Crystal record: Hf5ZrB3N2 (P1)

This crystal was modelled from Zr6C3N2 (C2/m; itself a constructed crystal) by replacing C by B, then replacing 83.3% of the Zr by Hf in an ordered pattern.

VASP relaxed the cell in r2SCAN, with PBE PAW potentials (B, N, Zr_sv, Hf_pv), a 520 eV cutoff, Gaussian smearing of 0.1 eV. A copy was also relaxed with PBEsol (VASP) and the machine-learned potential PET-OMat-S.

Computing times, on virtual CPUs of a shared Intel Xeon server
Method | k-points | One run
r2SCAN (VASP) | 6×6×6 | 2.8 min on 6 CPUs
PBEsol (VASP) | 6×6×6 | 4.1 min on 2 CPUs
MS-B86bl (VASP) | 6×6×6 | 4.1 min on 4 CPUs
PET-OMat-S | n/a | under 1 s on 1 CPU
One run is the wall time to compute the 11-atom cell from scratch, at fixed geometry with those k-points, plus any analysis of its bands, orbitals and charges, which differs between methods.

The density of states is a broadened average over interpolated bands, and can be 20% or more from the value at the Fermi level itself.

The crystal is triclinic (P1). Its primitive cell in POSCAR format:
Hf5ZrB3N2
1.0
2.9112 -5.002 0.0083
2.8864 4.9876 -0.0057
-1.9372 -0.0027 5.3886
B N Hf Zr
3 2 5 1
Direct
0.9977 0.9994 0.9987
0.6652 0.3363 0.9982
0.3359 0.6642 0.9996
0.8377 0.1686 0.502
0.1637 0.829 0.5021
0.2335 0.233 0.7504
0.7662 0.7672 0.2497
0.0671 0.4174 0.2522
0.9333 0.583 0.7478
0.5828 0.9307 0.7466
0.4168 0.0712 0.2526

At 0 K, PET-OMat-S finds no imaginary vibration at the zone centre.

Method | Formation energy (eV/atom) | Volume per atom (Å³) | Bulk modulus (GPa) | Density of states within 0.4 eV of E_F (states/eV per atom)
r2SCAN | −1.118 | 14.19 | n/a | 0.33
PBEsol | −1.062 | 13.89 | n/a | 0.40
PET-OMat-S | −1.013 | 14.34 | 175 | n/a

It has no band gap in r2SCAN.